Relaxed point defects in Y4PoTe5 (Fdd2)

Each is one defect in a periodic cell, named by the atoms that it adds and removes. Nearby atoms may have rearranged, and its site needn't be the most stable one. Unless it was free, the lattice is the bulk crystal's, which may come from another functional.

Po in place of one Y atom (Po7Te30Y23, charge -2, atomic moments summing to 0.6 μB), loosely relaxed in r2SCAN+rVV10:
60
Lattice="0 -12.3813 0 0 -6.1907 13.0134 -13.02 -6.1907 0" pbc="T T T"
Te -10.816 -15.528 0.005
Te -6.49 -15.452 0.025
Y -2.164 -12.394 0.005
Te -10.873 -9.324 0.007
Y -10.777 -6.241 0.005
Te -2.15 -3.09 0.001
Po -6.316 -9.385 0.188
Y -4.367 -3.146 2.148
Y -8.613 -15.499 2.17
Y -13.003 -15.446 2.16
Te -13.004 -12.379 2.159
Te -8.678 -12.407 2.174
Te -4.317 -12.414 2.158
Y -13.014 -9.313 2.168
Te -4.331 -6.157 2.19
Po -0.015 -12.382 2.289
Te -8.978 -6.119 2.67
Te -10.856 -15.421 4.344
Y -10.834 -12.375 4.342
Y -6.467 -12.333 4.283
Te -10.836 -9.308 4.345
Te -6.478 -9.268 4.326
Y -6.444 -6.191 4.303
Y -2.195 -6.163 4.318
Te -2.138 -3.082 4.339
Te -2.131 -9.255 4.352
Po -6.474 -15.449 4.502
Te -8.607 -12.351 6.433
Y -13.01 -21.621 6.481
Te -12.992 -18.563 6.494
Y -12.98 -15.494 6.518
Te -4.307 -12.347 6.461
Y -8.634 -9.278 6.508
Y -4.32 -9.278 6.514
Te -4.326 -6.211 6.545
Te -8.62 -18.59 6.561
Po -12.999 -12.367 6.641
Te -10.841 -21.624 8.641
Y -10.823 -18.556 8.684
Y -6.48 -18.535 8.708
Te -10.843 -15.523 8.698
Te -6.51 -15.483 8.683
Te -2.107 -15.496 8.667
Y -6.43 -12.431 8.67
Y -2.175 -12.409 8.699
Te -2.139 -9.318 8.674
Po -6.483 -9.292 8.818
Te -9.032 -12.382 10.239
Y -12.965 -21.726 10.834
Te -4.313 -18.561 10.839
Te -8.671 -18.491 10.847
Y -13.017 -15.463 10.843
Y -4.307 -15.448 10.824
Te -4.325 -12.438 10.807
Te -0.012 -6.214 10.851
Po -12.99 -18.597 10.975
Y -8.605 -15.368 10.97
Po -7.735 -12.655 12.88
Y -6.518 -18.667 12.994
Te -2.109 -15.507 12.995

Y in place of one Te atom (Po6Te29Y25, charge +1), relaxed in r2SCAN+rVV10:
60
Lattice="0 -12.3813 0 0 -6.1907 13.0134 -13.02 -6.1907 0" pbc="T T T"
Te -10.833 -15.496 0.005
Te -6.482 -15.447 0
Y -6.511 -12.395 0.016
Te -10.849 -9.257 0.004
Te -2.147 -9.302 0.023
Te -2.154 -3.07 0.021
Po -6.484 -9.272 0.154
Y -13.004 -15.393 2.136
Te -8.632 -6.172 2.148
Y -8.652 -15.481 2.197
Te -13.006 -12.374 2.174
Te -8.687 -12.395 2.171
Y -13.004 -9.368 2.155
Te -4.326 -6.201 2.185
Y -4.326 -3.128 2.182
Po -12.855 -18.571 2.333
Te -4.292 -12.364 2.256
Te -6.482 -9.292 4.347
Te -2.162 -9.313 4.326
Y -6.504 -6.225 4.34
Y -2.175 -6.194 4.334
Te -10.883 -15.473 4.363
Te -2.157 -15.473 4.391
Y -10.849 -12.382 4.364
Y -6.576 -12.35 4.357
Te -10.894 -9.285 4.385
Po -6.491 -15.473 4.496
Y -2.089 -12.394 4.475
Te -8.686 -18.58 6.517
Te -4.351 -12.402 6.521
Y -8.655 -9.273 6.522
Te -4.32 -6.196 6.505
Y -0.022 -15.477 6.56
Te -8.687 -12.347 6.551
Y -4.338 -9.258 6.565
Y -0.004 -9.31 6.55
Po -0.017 -6.214 6.648
Y -2.072 -12.404 8.634
Te -10.865 -21.615 8.664
Y -10.781 -18.571 8.729
Y -6.457 -18.541 8.667
Te -10.859 -15.519 8.682
Te -6.485 -15.478 8.668
Te -2.157 -15.479 8.701
Y -6.513 -12.423 8.701
Te -2.163 -9.322 8.7
Po -6.497 -9.294 8.838
Y -13.011 -21.7 10.85
Te -8.657 -18.549 10.844
Te -8.65 -12.393 10.825
Te -4.286 -12.381 10.786
Y -0.007 -9.261 10.845
Po -12.991 -18.578 10.948
Te -4.331 -18.562 10.898
Y -8.638 -15.47 10.864
Y -4.324 -15.466 10.86
Te -12.971 -12.38 10.857
Y -2.118 -18.567 12.991
Y -10.748 -12.38 12.976
Y -6.429 -12.324 12.995

Y in place of one Te atom (Po6Te29Y25, charge +3), relaxed in r2SCAN+rVV10:
60
Lattice="0 -12.3813 0 0 -6.1907 13.0134 -13.02 -6.1907 0" pbc="T T T"
Te -10.906 -15.489 0.042
Te -6.526 -15.486 0.018
Y -6.561 -12.417 0.026
Y -2.24 -12.4 0.045
Te -10.916 -9.263 0.014
Y -10.903 -6.185 0.028
Y -6.608 -6.144 0.033
Te -2.206 -3.11 0.031
Te -2.225 -9.27 0.072
Y -2.327 -6.192 0.14
Po -6.507 -9.259 0.181
Y -8.69 -15.48 2.199
Y -4.409 -15.517 2.23
Te -4.363 -12.461 2.2
Te -8.716 -12.4 2.192
Y -12.999 -9.274 2.235
Te -8.709 -6.188 2.197
Te -0.06 -6.203 2.192
Y -13 -15.508 2.266
Po -0.068 -12.392 2.336
Te -6.537 -9.289 4.331
Te -2.216 -9.231 4.345
Te -2.196 -3.129 4.348
Te -10.859 -15.456 4.39
Y -10.828 -12.381 4.406
Y -6.542 -12.359 4.354
Te -10.869 -9.312 4.372
Y -6.614 -6.258 4.37
Po -6.523 -15.521 4.498
Y -2.205 -6.178 4.462
Te -8.685 -18.585 6.521
Y -0.044 -15.433 6.523
Te -8.706 -12.387 6.536
Te -4.386 -12.372 6.534
Te 0 -12.371 6.515
Y -4.386 -9.288 6.534
Y -0.026 -9.319 6.527
Te -4.423 -6.203 6.49
Y -8.697 -9.302 6.552
Po -0.022 -6.181 6.663
Y -2.2 -12.376 8.623
Te -10.888 -21.621 8.705
Y -10.826 -18.556 8.668
Y -6.526 -18.549 8.715
Te -10.876 -15.477 8.696
Te -6.549 -15.464 8.673
Te -2.189 -15.446 8.725
Y -6.591 -12.402 8.654
Te -2.198 -9.31 8.699
Po -6.537 -9.294 8.852
Y -13.011 -21.737 10.845
Y -4.426 -15.523 10.826
Y -0.019 -9.188 10.819
Te -4.354 -18.571 10.88
Te -8.711 -18.546 10.875
Y -8.705 -15.473 10.885
Te -8.7 -12.378 10.877
Te -4.381 -12.384 10.893
Te -0.077 -6.168 10.875
Po -0.016 -12.361 11.022

Y in place of one Te atom (Po6Te29Y25, charge +5), loosely relaxed in r2SCAN+rVV10:
60
Lattice="0 -12.3813 0 0 -6.1907 13.0134 -13.02 -6.1907 0" pbc="T T T"
Te -10.908 -15.517 0.041
Y -6.586 -12.359 0.007
Y -2.244 -12.364 0.038
Te -10.929 -9.289 0.007
Te -2.22 -9.256 0.064
Y -10.952 -6.213 0.051
Te -2.243 -3.154 0.08
Te -6.401 -3.116 0.101
Po -6.526 -9.186 0.159
Te -8.679 -6.189 2.143
Y -8.683 -15.474 2.19
Te -8.729 -12.396 2.17
Te -4.385 -12.185 2.2
Y -12.985 -9.297 2.244
Y -12.984 -15.531 2.278
Y -4.361 -15.123 2.319
Te -0.141 -6.226 2.256
Po -0.103 -12.415 2.351
Te -6.549 -9.248 4.33
Te -10.836 -15.481 4.391
Y -10.799 -12.41 4.395
Y -6.576 -12.295 4.356
Te -10.87 -9.338 4.38
Te -2.21 -9.23 4.365
Te -2.204 -3.239 4.371
Po -6.484 -15.51 4.485
Y -6.755 -6.245 4.46
Y -2.023 -6.244 4.737
Te -8.701 -12.405 6.527
Te -4.399 -12.376 6.518
Te -0.004 -12.41 6.502
Y -0.009 -9.373 6.53
Y -4.397 -9.286 6.55
Te -4.461 -6.195 6.452
Te -8.731 -18.591 6.553
Y -0.014 -15.444 6.556
Y -8.702 -9.322 6.56
Po -12.873 -12.411 6.811
Y -6.598 -12.414 8.618
Y -2.207 -12.397 8.586
Te -10.865 -21.644 8.724
Y -10.817 -18.589 8.654
Y -6.513 -18.56 8.732
Te -10.881 -15.526 8.694
Te -6.557 -15.475 8.663
Te -2.186 -15.462 8.721
Te -2.193 -9.336 8.697
Po -6.542 -9.308 8.868
Te -8.877 -12.397 10.722
Y -12.995 -21.767 10.829
Y -4.435 -15.512 10.806
Y -0.019 -9.181 10.806
Te -8.708 -18.575 10.872
Te -4.359 -18.566 10.887
Y -8.727 -15.5 10.859
Te -4.38 -12.37 10.916
Te -0.119 -6.187 10.884
Po -12.937 -18.571 10.964
Y -6.836 -12.306 12.8
Y -2.116 -12.413 12.955

Y in place of one Te atom (Po6Te29Y25, charge -1, atomic moments summing to 1.1 μB), relaxed in r2SCAN+rVV10:
60
Lattice="0 -12.3813 0 0 -6.1907 13.0134 -13.02 -6.1907 0" pbc="T T T"
Y -2.162 -12.356 0.01
Te -2.163 -9.175 0.01
Y -10.851 -6.173 0.011
Y -6.453 -6.068 0.018
Te -2.196 -3.084 0.009
Po -6.603 -9.223 0.116
Te -0.033 -6.19 2.141
Y -12.972 -15.442 2.171
Y -8.66 -15.444 2.178
Y -4.339 -15.354 2.191
Te -8.668 -12.366 2.156
Te -4.301 -12.32 2.22
Y -4.289 -9.248 2.223
Te -8.631 -6.139 2.159
Y -0.022 -3.125 2.15
Po -13.003 -18.563 2.311
Y -10.854 -12.365 4.331
Y -6.511 -12.327 4.341
Te -10.877 -9.286 4.336
Te -6.565 -9.251 4.298
Te -2.136 -9.333 4.347
Y -6.43 -6.182 4.273
Y -2.234 -6.209 4.286
Te -2.189 -3.145 4.326
Te -10.816 -15.429 4.359
Po -6.492 -15.468 4.47
Te -13.008 -18.561 6.489
Te -8.623 -18.568 6.475
Y -13.007 -15.5 6.492
Y -0.024 -15.433 6.504
Te -4.331 -12.356 6.492
Te -8.69 -12.338 6.516
Y -8.68 -9.253 6.497
Y -4.348 -9.267 6.5
Te -4.332 -6.192 6.489
Po -0.06 -6.196 6.577
Y -6.504 -12.384 8.642
Te -10.868 -21.637 8.66
Y -10.82 -18.561 8.654
Y -6.473 -18.519 8.659
Te -10.879 -15.469 8.675
Te -6.512 -15.449 8.675
Te -2.162 -15.445 8.692
Y -2.167 -12.361 8.674
Te -2.17 -9.277 8.655
Po -6.522 -9.266 8.787
Te -8.651 -18.522 10.837
Y -8.732 -15.454 10.787
Y -4.345 -15.451 10.842
Te -13.006 -12.335 10.836
Y -0.068 -9.207 10.846
Y -13.009 -21.67 10.854
Po -12.997 -18.544 10.946
Te -4.327 -18.521 10.857
Te -8.617 -12.377 10.891
Te -4.338 -12.359 10.852
Te -10.824 -21.674 12.995
Te -6.461 -21.622 13.008
Y -6.492 -18.58 13.012
Te -10.872 -15.443 12.988

Y in place of one Te atom (Po6Te29Y25, charge -3), loosely relaxed in r2SCAN+rVV10:
60
Lattice="0 -12.3813 0 0 -6.1907 13.0134 -13.02 -6.1907 0" pbc="T T T"
Y -2.171 -12.313 0.038
Te -2.17 -9.133 0.023
Y -10.852 -6.168 0.014
Y -6.441 -6.061 0.034
Te -2.199 -3.064 0.004
Y -6.439 -12.37 0.057
Po -6.616 -9.216 0.128
Te -8.686 -12.357 2.14
Te -0.028 -6.189 2.135
Y -13.008 -15.449 2.172
Y -8.676 -15.434 2.183
Y -4.35 -15.332 2.169
Y -4.282 -9.239 2.236
Te -8.629 -6.132 2.162
Y -0.048 -3.122 2.15
Po -12.976 -18.571 2.322
Te -4.262 -12.311 2.26
Y -10.859 -12.37 4.325
Y -6.504 -12.317 4.326
Te -2.124 -9.378 4.34
Te -10.89 -9.292 4.344
Te -6.605 -9.25 4.264
Y -2.245 -6.256 4.266
Y -6.381 -6.199 4.26
Te -2.204 -3.176 4.321
Te -10.811 -15.419 4.366
Po -6.486 -15.474 4.457
Y -4.342 -9.275 6.419
Te -12.995 -18.565 6.5
Te -8.602 -18.565 6.474
Y -0.05 -15.442 6.496
Te -4.331 -12.376 6.486
Te -8.689 -12.33 6.514
Y -8.658 -9.251 6.497
Y -0.024 -9.304 6.458
Te -4.318 -6.195 6.5
Po -0.06 -6.201 6.575
Y -6.497 -12.387 8.635
Te -2.187 -9.269 8.648
Te -10.89 -21.635 8.65
Y -10.799 -18.566 8.658
Y -6.451 -18.521 8.674
Te -10.886 -15.483 8.683
Te -6.506 -15.45 8.685
Te -2.17 -15.439 8.696
Y -2.177 -12.348 8.661
Po -6.5 -9.272 8.771
Te -8.632 -18.532 10.84
Y -8.713 -15.471 10.803
Te -4.341 -12.353 10.849
Te -13.007 -12.328 10.846
Y -0.09 -9.201 10.82
Po -12.992 -18.537 10.932
Te -4.317 -18.529 10.87
Y -4.334 -15.465 10.889
Y -0.025 -15.48 10.889
Te -8.609 -12.389 10.891
Te -10.824 -21.681 12.994
Te -6.479 -21.61 13
Te -10.89 -15.439 12.982

Y in place of one Te atom (Po6Te29Y25, charge +2, atomic moments summing to 0.5 μB), loosely relaxed in r2SCAN+rVV10:
60
Lattice="0 -12.3813 0 0 -6.1907 13.0134 -13.02 -6.1907 0" pbc="T T T"
Y -6.513 -12.394 0.011
Te -10.838 -9.254 0.003
Te -2.14 -9.309 0.023
Te -2.145 -3.065 0.024
Po -6.486 -9.273 0.154
Y -12.978 -15.385 2.123
Y -12.974 -9.366 2.142
Y -8.653 -15.481 2.195
Te -8.685 -12.393 2.171
Te -8.64 -6.172 2.154
Te -4.325 -6.202 2.186
Te -0.007 -6.18 2.179
Y -4.341 -3.137 2.173
Po -12.872 -18.566 2.335
Te -4.288 -12.376 2.255
Te -6.487 -9.294 4.349
Te -2.156 -9.313 4.334
Y -6.513 -6.227 4.337
Y -2.184 -6.185 4.344
Te -10.873 -15.468 4.357
Te -2.15 -15.474 4.37
Y -10.841 -12.376 4.361
Y -6.582 -12.353 4.358
Te -10.886 -9.281 4.381
Po -6.49 -15.473 4.491
Y -2.105 -12.398 4.472
Te -8.683 -18.577 6.517
Y -12.998 -15.489 6.547
Te -4.348 -12.392 6.528
Y -8.665 -9.274 6.523
Te -4.324 -6.202 6.511
Y -0.011 -15.47 6.559
Te -8.687 -12.352 6.55
Y -4.361 -9.253 6.573
Po -0.022 -6.205 6.652
Te -10.863 -21.617 8.669
Y -10.778 -18.574 8.73
Y -6.469 -18.535 8.677
Te -10.843 -15.525 8.675
Te -6.486 -15.479 8.667
Te -2.156 -15.476 8.698
Y -6.523 -12.43 8.706
Y -2.088 -12.408 8.671
Te -2.151 -9.334 8.681
Po -6.501 -9.296 8.838
Y -13.006 -21.7 10.847
Y -13.018 -15.451 10.839
Te -8.648 -12.392 10.828
Te -4.294 -12.385 10.8
Te -8.66 -18.552 10.854
Te -4.33 -18.563 10.89
Y -8.638 -15.47 10.863
Y -4.327 -15.472 10.865
Te -12.976 -12.381 10.853
Po -12.986 -18.578 10.959
Te -10.823 -21.686 13.01
Te -6.486 -21.639 13.01
Y -2.123 -18.568 12.978
Y -10.747 -12.377 12.971
Y -6.442 -12.329 13.003

Y in place of one Te atom (Po6Te29Y25, charge +4, atomic moments summing to 0.4 μB), loosely relaxed in r2SCAN+rVV10:
60
Lattice="0 -12.3813 0 0 -6.1907 13.0134 -13.02 -6.1907 0" pbc="T T T"
Te -10.906 -15.496 0.042
Y -6.573 -12.398 0.012
Y -2.24 -12.381 0.043
Te -10.92 -9.271 0.01
Y -10.926 -6.192 0.04
Te -6.488 -3.11 0.037
Te -2.213 -3.119 0.043
Te -2.224 -9.259 0.071
Y -2.245 -6.199 0.056
Po -6.512 -9.234 0.178
Y -8.693 -15.482 2.196
Y -4.398 -15.383 2.25
Te -8.716 -12.402 2.185
Te -4.374 -12.376 2.2
Y -12.99 -9.278 2.239
Te -8.701 -6.193 2.182
Te -0.086 -6.207 2.213
Y -12.992 -15.516 2.268
Po -0.086 -12.399 2.344
Te -6.539 -9.277 4.328
Te -10.852 -15.464 4.392
Y -10.812 -12.39 4.401
Y -6.552 -12.341 4.359
Te -10.872 -9.32 4.378
Te -2.211 -9.226 4.352
Y -6.684 -6.261 4.422
Te -2.204 -3.167 4.352
Po -6.507 -15.527 4.488
Y -2.11 -6.2 4.584
Te -8.704 -18.592 6.54
Y -0.036 -15.43 6.536
Te -8.706 -12.397 6.534
Te -4.389 -12.377 6.531
Te 0.001 -12.383 6.509
Y -4.389 -9.29 6.54
Y -0.02 -9.337 6.53
Te -4.436 -6.2 6.473
Y -8.7 -9.315 6.554
Po -12.971 -12.383 6.731
Y -6.596 -12.403 8.637
Y -2.2 -12.378 8.606
Te -10.882 -21.626 8.711
Y -10.823 -18.565 8.664
Y -6.519 -18.549 8.727
Te -10.872 -15.495 8.692
Te -6.55 -15.465 8.668
Te -2.186 -15.447 8.726
Te -2.197 -9.315 8.701
Po -6.541 -9.294 8.855
Y -13.004 -21.745 10.839
Y -4.43 -15.523 10.819
Te -8.771 -12.388 10.816
Y -0.011 -9.179 10.806
Te -8.714 -18.56 10.874
Te -4.351 -18.571 10.884
Y -8.71 -15.489 10.875
Te -4.384 -12.38 10.9
Te -0.096 -6.173 10.877
Po -13.001 -18.555 11.002
Y -6.709 -12.334 12.945

Y in place of one Te atom (Po6Te29Y25, charge -2, atomic moments summing to 0.5 μB), relaxed in r2SCAN+rVV10:
60
Lattice="0 -12.3813 0 0 -6.1907 13.0134 -13.02 -6.1907 0" pbc="T T T"
Y -6.467 -12.378 0.029
Y -2.171 -12.344 0.027
Te -2.165 -9.169 0.022
Y -10.853 -6.169 0.014
Y -6.453 -6.06 0.025
Te -2.193 -3.073 0.014
Po -6.617 -9.217 0.132
Te -8.686 -12.355 2.142
Te -0.034 -6.19 2.131
Y -12.982 -15.444 2.176
Y -8.682 -15.433 2.177
Y -4.349 -15.345 2.185
Te -4.283 -12.317 2.245
Y -4.281 -9.248 2.236
Te -8.632 -6.134 2.163
Y -0.023 -3.126 2.153
Po -12.992 -18.567 2.319
Y -10.854 -12.37 4.329
Y -6.52 -12.323 4.325
Te -10.882 -9.289 4.339
Te -2.123 -9.347 4.34
Te -6.597 -9.249 4.274
Y -6.41 -6.187 4.264
Y -2.24 -6.227 4.27
Te -2.193 -3.162 4.318
Te -10.801 -15.422 4.369
Po -6.495 -15.471 4.463
Y -4.345 -9.271 6.438
Te -13.003 -18.566 6.494
Te -8.612 -18.565 6.479
Y -0.029 -15.439 6.508
Te -4.331 -12.363 6.483
Te -8.691 -12.334 6.518
Y -8.665 -9.252 6.496
Y -0.003 -9.31 6.468
Te -4.324 -6.197 6.491
Po -0.072 -6.202 6.576
Y -6.502 -12.382 8.63
Te -2.18 -9.277 8.649
Te -10.879 -21.637 8.658
Y -10.806 -18.566 8.661
Y -6.462 -18.524 8.661
Te -10.881 -15.482 8.676
Te -6.501 -15.45 8.683
Te -2.164 -15.438 8.696
Y -2.174 -12.356 8.666
Po -6.504 -9.27 8.776
Te -8.636 -18.53 10.84
Y -8.719 -15.464 10.793
Te -13.012 -12.329 10.843
Y -0.076 -9.201 10.827
Po -13.002 -18.538 10.939
Te -4.319 -18.518 10.862
Y -4.339 -15.454 10.881
Y -0.01 -15.48 10.891
Te -8.611 -12.387 10.892
Te -4.341 -12.356 10.853
Te -10.813 -21.678 12.984
Te -6.466 -21.613 13.006
Te -10.879 -15.439 12.982

Y in place of one Po atom (Po5Te30Y25, charge +1), relaxed in r2SCAN+rVV10:
60
Lattice="0 -12.3813 0 0 -6.1907 13.0134 -13.02 -6.1907 0" pbc="T T T"
Te -10.867 -15.51 0.014
Y -2.08 -12.385 0.038
Te -10.862 -9.22 0.009
Po -6.492 -9.282 0.124
Te -8.692 -12.403 2.125
Y -0.028 -9.214 2.119
Te -0.013 -6.169 2.14
Y -4.337 -3.115 2.134
Y -0.008 -3.135 2.14
Y -8.663 -15.479 2.167
Te -4.339 -12.356 2.161
Te -8.677 -6.176 2.158
Te -4.313 -6.178 2.159
Y -2.061 -12.372 4.22
Te -10.896 -15.483 4.296
Y -10.85 -12.382 4.324
Y -6.568 -12.339 4.299
Te -10.876 -9.286 4.313
Te -6.474 -9.286 4.302
Te -2.155 -9.301 4.294
Y -6.496 -6.216 4.323
Y -2.172 -6.208 4.341
Te -2.164 -15.457 4.365
Po -6.489 -15.465 4.457
Te -12.938 -18.58 6.416
Te -4.289 -12.407 6.419
Te -8.644 -18.584 6.512
Y -12.996 -15.471 6.517
Te -8.682 -12.357 6.502
Y -12.994 -9.31 6.536
Y -8.641 -9.273 6.482
Y -4.324 -9.256 6.512
Te -4.328 -6.179 6.486
Po -13.013 -12.396 6.623
Te -6.487 -15.493 8.645
Y -6.503 -12.434 8.63
Te -10.832 -21.646 8.666
Y -10.766 -18.573 8.69
Y -6.434 -18.572 8.664
Te -10.847 -15.504 8.671
Te -2.149 -15.468 8.654
Y -2.127 -12.39 8.711
Te -2.148 -9.311 8.661
Po -6.498 -9.318 8.807
Y -13.01 -21.704 10.829
Te -8.653 -18.549 10.849
Y -8.641 -15.477 10.83
Y -4.324 -15.483 10.835
Te -8.661 -12.393 10.832
Te -4.341 -12.394 10.794
Y -0.007 -9.248 10.842
Po -12.966 -18.575 10.945
Te -4.288 -18.575 10.898
Te -12.984 -12.378 10.86
Y -6.518 -18.584 12.971
Te -2.156 -15.5 12.991
Y -10.77 -12.368 12.962
Y -6.465 -12.34 12.997
Te -6.49 -9.268 12.987
Te -2.161 -9.272 12.999

Y in place of one Po atom (Po5Te30Y25, charge +3), loosely relaxed in r2SCAN+rVV10:
60
Lattice="0 -12.3813 0 0 -6.1907 13.0134 -13.02 -6.1907 0" pbc="T T T"
Te -2.112 -3.033 0.001
Po -6.471 -9.284 0.108
Y -8.649 -15.482 2.143
Y -12.989 -15.442 2.073
Te -8.681 -12.399 2.103
Te -4.32 -12.373 2.132
Y -12.93 -9.377 2.084
Te -8.674 -6.182 2.13
Te -4.303 -6.179 2.139
Te -0.016 -6.199 2.13
Y -4.363 -3.131 2.086
Y -2.093 -12.374 4.226
Te -10.874 -15.498 4.27
Y -10.819 -12.396 4.312
Y -6.575 -12.336 4.275
Te -10.848 -9.293 4.299
Te -6.462 -9.282 4.297
Te -2.137 -9.302 4.296
Y -6.511 -6.214 4.292
Y -2.177 -6.202 4.311
Te -2.104 -3.069 4.286
Po -6.466 -15.458 4.43
Te -12.953 -18.582 6.4
Te -4.266 -12.366 6.404
Te -8.64 -18.587 6.483
Y -12.93 -15.463 6.508
Te -8.664 -12.369 6.48
Y -12.94 -9.316 6.525
Y -8.638 -9.279 6.474
Y -4.351 -9.233 6.524
Te -4.311 -6.182 6.463
Po -0.013 -6.201 6.599
Y -6.457 -18.539 8.648
Te -10.812 -15.501 8.647
Te -6.465 -15.479 8.617
Te -2.126 -15.448 8.628
Y -6.512 -12.433 8.635
Te -2.117 -9.315 8.623
Y -10.757 -18.569 8.677
Y -2.107 -12.382 8.726
Te -10.805 -9.258 8.659
Po -6.48 -9.307 8.793
Y -12.99 -21.695 10.804
Te -8.645 -18.568 10.821
Y -8.621 -15.491 10.811
Y -4.309 -15.48 10.814
Y -12.997 -15.433 10.809
Te -12.966 -12.372 10.829
Te -8.646 -12.4 10.8
Te -4.334 -12.393 10.785
Po -12.95 -18.564 10.948
Te -4.291 -18.563 10.851
Y -6.523 -18.585 12.937
Y -10.751 -12.37 12.931
Te -10.833 -21.71 12.988
Y -2.103 -18.545 12.961
Te -2.132 -15.491 12.98
Te -10.816 -15.42 12.983
Y -6.465 -12.354 12.978
Te -6.489 -9.271 12.953

Y in place of one Po atom (Po5Te30Y25, charge +5), loosely relaxed in r2SCAN+rVV10:
60
Lattice="0 -12.3813 0 0 -6.1907 13.0134 -13.02 -6.1907 0" pbc="T T T"
Te -10.84 -15.528 0.008
Te -2.131 -9.419 0.034
Y -6.445 -6.164 0
Po -6.475 -9.29 0.128
Te -2.037 -2.993 0.094
Y -12.965 -15.26 2.091
Te -8.706 -12.391 2.127
Te -4.271 -12.369 2.144
Y -12.835 -9.492 2.119
Te -8.686 -6.184 2.14
Y -4.375 -3.128 2.124
Y -8.635 -15.482 2.167
Te -4.288 -6.177 2.166
Te -0.031 -6.181 2.162
Te -10.897 -15.515 4.279
Y -6.62 -12.335 4.287
Te -10.843 -9.299 4.335
Te -6.462 -9.29 4.333
Te -2.133 -9.338 4.295
Y -6.527 -6.226 4.298
Te -2.052 -3.047 4.274
Y -10.816 -12.41 4.387
Y -2.222 -6.186 4.382
Po -6.468 -15.459 4.464
Y -2.309 -12.393 4.479
Te -12.999 -18.592 6.413
Te -8.73 -18.588 6.427
Y -12.949 -15.471 6.541
Te -8.665 -12.38 6.519
Te -4.364 -12.376 6.531
Y -8.645 -9.284 6.508
Te -4.336 -6.17 6.495
Y -12.946 -9.333 6.573
Y -4.379 -9.207 6.581
Po -0.033 -6.21 6.645
Y -6.584 -18.511 8.577
Te -6.475 -15.459 8.615
Te -10.81 -21.65 8.695
Y -10.784 -18.577 8.686
Te -10.811 -15.505 8.656
Te -2.141 -15.446 8.667
Y -6.533 -12.42 8.694
Te -2.126 -9.312 8.67
Y -2.104 -12.38 8.801
Po -6.497 -9.285 8.824
Te -4.435 -18.563 10.733
Y -12.997 -21.698 10.824
Te -8.684 -18.57 10.826
Y -12.975 -15.454 10.82
Y -8.616 -15.5 10.811
Y -4.345 -15.449 10.819
Te -8.615 -12.383 10.786
Te -4.326 -12.378 10.836
Te -12.959 -12.384 10.884
Po -12.947 -18.574 11.001
Y -2.333 -18.601 12.689
Y -10.623 -12.357 12.845
Y -6.591 -18.582 12.943
Te -10.784 -15.388 13.01
Te -6.478 -9.264 12.972

Y in place of one Po atom (Po5Te30Y25, charge +2, atomic moments summing to 0.5 μB), loosely relaxed in r2SCAN+rVV10:
60
Lattice="0 -12.3813 0 0 -6.1907 13.0134 -13.02 -6.1907 0" pbc="T T T"
Te -10.858 -15.517 0.006
Y -2.097 -12.367 0.007
Te -10.851 -9.223 0.01
Te -2.15 -3.058 0.007
Po -6.489 -9.284 0.13
Te -8.692 -12.399 2.126
Y -13 -9.341 2.138
Y -0.012 -9.223 2.114
Te -0.021 -6.176 2.14
Y -4.364 -3.126 2.125
Y -8.668 -15.479 2.167
Te -4.336 -12.369 2.153
Te -8.68 -6.179 2.154
Te -4.317 -6.178 2.158
Y -2.072 -12.37 4.218
Te -10.888 -15.486 4.297
Y -10.845 -12.385 4.327
Y -6.575 -12.337 4.299
Te -10.865 -9.287 4.316
Te -6.478 -9.285 4.309
Te -2.148 -9.301 4.312
Y -6.51 -6.215 4.322
Y -2.183 -6.212 4.336
Te -2.155 -15.457 4.351
Po -6.491 -15.464 4.457
Te -12.952 -18.581 6.419
Te -4.28 -12.391 6.422
Te -8.651 -18.585 6.509
Y -12.965 -15.465 6.526
Te -8.68 -12.366 6.499
Y -12.97 -9.317 6.541
Y -8.646 -9.277 6.488
Y -4.339 -9.246 6.519
Te -4.331 -6.179 6.487
Po -0.014 -6.204 6.624
Te -6.491 -15.489 8.645
Y -6.507 -12.434 8.636
Te -10.824 -21.641 8.675
Y -10.767 -18.572 8.698
Y -6.448 -18.562 8.663
Te -10.833 -15.504 8.67
Te -2.145 -15.46 8.652
Y -2.124 -12.39 8.728
Te -2.139 -9.319 8.654
Po -6.497 -9.313 8.808
Y -13.007 -21.701 10.829
Te -8.655 -18.558 10.845
Y -8.64 -15.484 10.837
Y -4.328 -15.483 10.832
Y -13.017 -15.438 10.841
Te -8.661 -12.395 10.825
Te -4.342 -12.395 10.8
Te -4.294 -18.569 10.887
Te -12.985 -12.376 10.856
Po -12.969 -18.572 10.956
Y -6.53 -18.584 12.963
Te -2.154 -15.491 12.992
Y -10.766 -12.37 12.956
Y -6.472 -12.348 12.994
Te -6.499 -9.27 12.982
